Relaxed structures from a DFT study of MoO2(acac)2 adsorbed on Mo(111)

They can include metastable forms and reference structures, such as a clean host or a free molecule. Learned potentials proposed many of the starting structures, and made any amorphous part.

A slab (C10H14Mo109O6), relaxed in rev-vdW-DF2 with the first 54 atoms held:
139
Lattice="13.3588 0 0 -6.6794 11.5691 0 0 0 30" pbc="T T F"
Mo 0 2.571 6
Mo 4.453 2.571 6
Mo 8.906 2.571 6
Mo -2.226 6.427 6
Mo 2.227 6.427 6
Mo 6.679 6.427 6
Mo -4.453 10.284 6
Mo 0 10.284 6
Mo 4.453 10.284 6
Mo 2.227 1.286 6.909
Mo 6.679 1.286 6.909
Mo 11.132 1.286 6.909
Mo 0 5.142 6.909
Mo 4.453 5.142 6.909
Mo 8.906 5.142 6.909
Mo -2.226 8.998 6.909
Mo 2.226 8.998 6.909
Mo 6.679 8.998 6.909
Mo 0 0 7.818
Mo 4.453 0 7.818
Mo 8.906 0 7.818
Mo -2.227 3.856 7.818
Mo 2.226 3.856 7.818
Mo 6.679 3.856 7.818
Mo -4.453 7.713 7.818
Mo 0 7.713 7.818
Mo 4.453 7.713 7.818
Mo 0 2.571 8.727
Mo 4.453 2.571 8.727
Mo 8.906 2.571 8.727
Mo -2.226 6.427 8.727
Mo 2.227 6.427 8.727
Mo 6.679 6.427 8.727
Mo -4.453 10.284 8.727
Mo 0 10.284 8.727
Mo 4.453 10.284 8.727
Mo 2.227 1.286 9.636
Mo 6.679 1.286 9.636
Mo 11.132 1.286 9.636
Mo 0 5.142 9.636
Mo 4.453 5.142 9.636
Mo 8.906 5.142 9.636
Mo -2.226 8.998 9.636
Mo 2.226 8.998 9.636
Mo 6.679 8.998 9.636
Mo 0 0 10.545
Mo 4.453 0 10.545
Mo 8.906 0 10.545
Mo -2.227 3.856 10.545
Mo 2.226 3.856 10.545
Mo 6.679 3.856 10.545
Mo -4.453 7.713 10.545
Mo 0 7.713 10.545
Mo 4.453 7.713 10.545
Mo 0.001 2.579 11.464
Mo 4.447 2.56 11.464
Mo 8.904 2.572 11.469
Mo -2.229 6.435 11.467
Mo 2.239 6.427 11.463
Mo 6.682 6.439 11.478
Mo -4.449 10.28 11.456
Mo -0.003 10.281 11.466
Mo 4.448 10.276 11.465
Mo 2.215 1.278 12.355
Mo 6.692 1.28 12.359
Mo 11.12 1.296 12.383
Mo 0.012 5.14 12.392
Mo 4.465 5.138 12.377
Mo 8.906 5.142 12.41
Mo -2.232 9.001 12.382
Mo 2.235 8.991 12.382
Mo 6.667 9.006 12.389
Mo 13.349 0.005 13.238
Mo 2.23 3.836 13.286
Mo 6.675 3.842 13.287
Mo -2.221 3.886 13.303
Mo -4.458 7.725 13.313
Mo -0.01 7.715 13.291
Mo 4.477 7.717 13.317
Mo -2.236 11.564 13.314
Mo 2.214 11.563 13.301
Mo 4.462 2.552 14.144
Mo 0.012 2.563 14.237
Mo 8.852 2.585 14.249
Mo 2.225 6.404 14.241
Mo -2.202 6.455 14.226
Mo -4.495 10.289 14.181
Mo -0.008 10.278 14.219
Mo 6.723 6.439 14.256
Mo 4.492 10.309 14.273
Mo 11.088 1.342 14.984
Mo 0.034 5.138 15.039
Mo 4.462 5.119 15.007
Mo 8.916 5.144 15.046
Mo 2.239 8.981 15.012
Mo 6.693 1.25 15.067
Mo 2.2 1.275 15.063
Mo -2.213 9 15.099
Mo 6.685 9.032 15.169
Mo -2.22 3.894 15.74
Mo 2.287 11.518 15.746
Mo 4.425 0.032 15.848
Mo 6.562 3.847 15.844
Mo 0.116 7.663 15.8
Mo 4.409 7.708 15.762
Mo 8.909 7.703 15.817
Mo 13.22 0.092 15.874
Mo 2.325 3.828 15.86
O 5.863 1.072 17.044
O 2.997 1.031 17.087
O 7.771 8.79 17.064
Mo -4.644 10.54 17.066
O -2.624 9.586 17.256
C 5.692 2.413 17.44
H 0.013 9.116 17.376
H 1.11 3.374 17.543
C 3.11 2.347 17.555
H 7.693 3.462 17.559
O -6.284 11.453 17.638
H -0.975 7.545 17.681
C 4.386 2.914 17.761
C -0.663 8.551 18.099
C 1.88 2.874 18.237
C 6.874 2.962 18.201
H 4.379 3.863 18.302
C -1.884 9.341 18.345
H 1.292 2.042 18.657
H 7.437 2.147 18.683
H 2.121 3.612 19.013
H 6.586 3.711 18.952
H -0.082 8.364 19.01
O -4.386 10.665 19.14
C -2.228 9.78 19.615
C -3.422 10.437 19.956
H -1.513 9.58 20.412
H 2.931 0.445 21.364
C -3.65 10.917 21.363
H -4.601 10.512 21.741
H -2.835 10.632 22.039

A slab (C10H14Mo109O6), relaxed in rev-vdW-DF2 with the first 54 atoms held:
139
Lattice="13.3588 0 0 -6.6794 11.5691 0 0 0 30" pbc="T T F"
Mo 0 2.571 6
Mo 4.453 2.571 6
Mo 8.906 2.571 6
Mo -2.226 6.427 6
Mo 2.227 6.427 6
Mo 6.679 6.427 6
Mo -4.453 10.284 6
Mo 0 10.284 6
Mo 4.453 10.284 6
Mo 2.227 1.286 6.909
Mo 6.679 1.286 6.909
Mo 11.132 1.286 6.909
Mo 0 5.142 6.909
Mo 4.453 5.142 6.909
Mo 8.906 5.142 6.909
Mo -2.226 8.998 6.909
Mo 2.226 8.998 6.909
Mo 6.679 8.998 6.909
Mo 0 0 7.818
Mo 4.453 0 7.818
Mo 8.906 0 7.818
Mo -2.227 3.856 7.818
Mo 2.226 3.856 7.818
Mo 6.679 3.856 7.818
Mo -4.453 7.713 7.818
Mo 0 7.713 7.818
Mo 4.453 7.713 7.818
Mo 0 2.571 8.727
Mo 4.453 2.571 8.727
Mo 8.906 2.571 8.727
Mo -2.226 6.427 8.727
Mo 2.227 6.427 8.727
Mo 6.679 6.427 8.727
Mo -4.453 10.284 8.727
Mo 0 10.284 8.727
Mo 4.453 10.284 8.727
Mo 2.227 1.286 9.636
Mo 6.679 1.286 9.636
Mo 11.132 1.286 9.636
Mo 0 5.142 9.636
Mo 4.453 5.142 9.636
Mo 8.906 5.142 9.636
Mo -2.226 8.998 9.636
Mo 2.226 8.998 9.636
Mo 6.679 8.998 9.636
Mo 0 0 10.545
Mo 4.453 0 10.545
Mo 8.906 0 10.545
Mo -2.227 3.856 10.545
Mo 2.226 3.856 10.545
Mo 6.679 3.856 10.545
Mo -4.453 7.713 10.545
Mo 0 7.713 10.545
Mo 4.453 7.713 10.545
Mo 4.447 2.574 11.45
Mo 0.005 2.563 11.461
Mo 8.906 2.565 11.467
Mo -2.23 6.432 11.459
Mo 2.231 6.415 11.475
Mo 6.672 6.423 11.474
Mo -4.45 10.295 11.466
Mo 0 10.296 11.464
Mo 4.454 10.28 11.465
Mo -0.004 5.123 12.35
Mo 2.226 1.301 12.39
Mo 6.671 1.307 12.379
Mo 11.127 1.279 12.384
Mo 4.458 5.135 12.396
Mo 8.906 5.138 12.379
Mo -2.222 9.008 12.383
Mo 2.228 8.995 12.39
Mo 6.68 8.985 12.385
Mo 0.015 0.002 13.3
Mo 4.455 0.035 13.306
Mo 8.897 0.008 13.292
Mo -2.208 3.856 13.27
Mo 2.214 3.854 13.316
Mo 6.683 3.861 13.288
Mo -4.453 7.719 13.293
Mo 0.007 7.7 13.286
Mo 4.451 7.692 13.313
Mo -0.038 2.557 14.203
Mo 4.479 2.61 14.232
Mo 8.921 2.596 14.216
Mo -2.229 6.417 14.169
Mo 2.218 6.396 14.227
Mo -4.439 10.291 14.228
Mo -0.003 10.287 14.205
Mo 4.463 10.282 14.241
Mo 6.667 6.365 14.28
Mo 11.113 1.263 15.027
Mo -0.042 5.146 15.043
Mo 8.953 5.146 15.019
Mo -2.2 9.016 15.011
Mo 2.206 8.996 15.005
Mo 6.69 8.981 15.009
Mo 2.19 1.275 15.136
Mo 6.747 1.303 15.123
Mo 4.438 5.174 15.149
Mo 8.885 7.735 15.731
Mo -0.018 7.735 15.774
Mo 4.441 7.777 15.763
Mo 6.622 11.513 15.765
Mo -2.23 11.556 15.829
Mo 2.212 11.557 15.762
Mo -2.213 3.84 15.879
Mo 2.117 3.835 15.926
Mo 6.864 3.905 15.936
Mo 4.486 2.644 16.82
O 3.143 1.141 16.98
O 3.722 4.478 16.983
O -0.234 6.016 17.004
O 5.63 0.943 17.423
C 7.055 0.886 17.418
C -1.375 5.414 17.506
H -2.574 7.204 17.48
O 1.005 3.588 17.577
C 7.72 2.123 17.815
H 0.358 10.322 17.829
O 5.926 3.742 17.87
H 0.23 1.113 17.956
H 8.795 2.006 18.001
C -0.159 3.221 18.026
C -1.278 4.076 18.033
C 7.212 3.369 18.157
C -2.309 6.382 18.177
C 0.812 11.239 18.232
H 1.913 11.104 18.252
H -3.228 5.899 18.527
H -2.128 3.738 18.637
C -0.197 1.864 18.66
H 7.807 5.371 18.69
H 12.151 1.554 18.95
C 7.928 4.338 19.049
H -1.799 6.847 19.043
H 8.996 4.093 19.112
H 0.492 11.369 19.283
H 0.473 1.844 19.535
H 7.5 4.28 20.065

A slab (C10H14Mo109O6), relaxed in rev-vdW-DF2 with the first 54 atoms held:
139
Lattice="13.3588 0 0 -6.6794 11.5691 0 0 0 30" pbc="T T F"
Mo 0 2.571 6
Mo 4.453 2.571 6
Mo 8.906 2.571 6
Mo -2.226 6.427 6
Mo 2.227 6.427 6
Mo 6.679 6.427 6
Mo -4.453 10.284 6
Mo 0 10.284 6
Mo 4.453 10.284 6
Mo 2.227 1.286 6.909
Mo 6.679 1.286 6.909
Mo 11.132 1.286 6.909
Mo 0 5.142 6.909
Mo 4.453 5.142 6.909
Mo 8.906 5.142 6.909
Mo -2.226 8.998 6.909
Mo 2.226 8.998 6.909
Mo 6.679 8.998 6.909
Mo 0 0 7.818
Mo 4.453 0 7.818
Mo 8.906 0 7.818
Mo -2.227 3.856 7.818
Mo 2.226 3.856 7.818
Mo 6.679 3.856 7.818
Mo -4.453 7.713 7.818
Mo 0 7.713 7.818
Mo 4.453 7.713 7.818
Mo 0 2.571 8.727
Mo 4.453 2.571 8.727
Mo 8.906 2.571 8.727
Mo -2.226 6.427 8.727
Mo 2.227 6.427 8.727
Mo 6.679 6.427 8.727
Mo -4.453 10.284 8.727
Mo 0 10.284 8.727
Mo 4.453 10.284 8.727
Mo 2.227 1.286 9.636
Mo 6.679 1.286 9.636
Mo 11.132 1.286 9.636
Mo 0 5.142 9.636
Mo 4.453 5.142 9.636
Mo 8.906 5.142 9.636
Mo -2.226 8.998 9.636
Mo 2.226 8.998 9.636
Mo 6.679 8.998 9.636
Mo 0 0 10.545
Mo 4.453 0 10.545
Mo 8.906 0 10.545
Mo -2.227 3.856 10.545
Mo 2.226 3.856 10.545
Mo 6.679 3.856 10.545
Mo -4.453 7.713 10.545
Mo 0 7.713 10.545
Mo 4.453 7.713 10.545
Mo -4.444 10.285 11.45
Mo 0.003 2.574 11.464
Mo 4.448 2.566 11.474
Mo 8.904 2.57 11.468
Mo -2.223 6.434 11.467
Mo 2.218 6.418 11.462
Mo 6.685 6.426 11.46
Mo -0.003 10.281 11.463
Mo 4.453 10.285 11.459
Mo 2.209 1.292 12.379
Mo 6.685 1.285 12.404
Mo 11.13 1.287 12.386
Mo 0.001 5.139 12.393
Mo 4.447 5.139 12.389
Mo 8.905 5.144 12.399
Mo -2.213 9.009 12.383
Mo 2.227 8.987 12.39
Mo 6.679 8.995 12.391
Mo 4.46 7.71 13.224
Mo 0.005 0.003 13.255
Mo 2.22 3.831 13.307
Mo -2.225 3.86 13.296
Mo 6.673 3.86 13.294
Mo -4.444 7.73 13.289
Mo -0.012 7.725 13.306
Mo -2.238 11.564 13.317
Mo 2.226 11.551 13.292
Mo -2.243 6.441 14.249
Mo 6.657 6.429 14.229
Mo -4.47 10.295 14.182
Mo 4.462 10.266 14.238
Mo -0.009 2.53 14.284
Mo 4.442 2.545 14.257
Mo 8.913 2.571 14.284
Mo 2.245 6.432 14.262
Mo -0.001 10.283 14.26
Mo 6.693 1.288 15.027
Mo 11.126 1.265 15.017
Mo 0.001 5.137 15.015
Mo 4.445 5.164 15.022
Mo 8.904 5.157 15.024
Mo 2.26 8.971 15.021
Mo 2.188 1.263 15.136
Mo -2.205 9.011 15.129
Mo 6.662 9 15.06
Mo -2.218 3.868 15.734
Mo 6.669 3.871 15.73
Mo 2.24 11.545 15.732
Mo 4.479 0.06 15.834
Mo 2.216 3.908 15.754
Mo -4.456 7.718 15.817
Mo 0.059 7.681 15.757
Mo 4.471 7.707 15.854
Mo 6.545 11.538 15.854
O -3.102 8.796 16.931
O 2.918 0.667 16.964
Mo -4.507 10.315 16.993
O 7.682 8.481 17.614
O 4.826 7.828 17.81
O -6.119 11.39 17.829
H -0.804 2.06 18.373
H -3.74 6.528 18.481
C 7.754 7.607 18.602
C 5.265 7.126 18.806
H 11.65 0.642 18.905
H 3.742 5.643 18.917
C 0.417 0.429 18.994
O -3.768 10.392 18.958
C 12.542 1.252 19.128
C 6.616 7.009 19.16
C 9.104 7.232 19.158
H -3.61 8.116 19.243
C 4.209 6.393 19.58
H 3.414 7.095 19.874
C 1.354 0.303 20.007
H 6.815 6.339 19.997
C -4.143 11.103 19.958
H -0.907 1.688 20.13
H 8.991 6.739 20.132
H 4.609 5.891 20.469
H 1.146 0.839 20.932
H -2.239 11.459 20.858
C -3.224 11.062 21.149
H -3.068 10.018 21.461
H 3.07 0.071 21.996
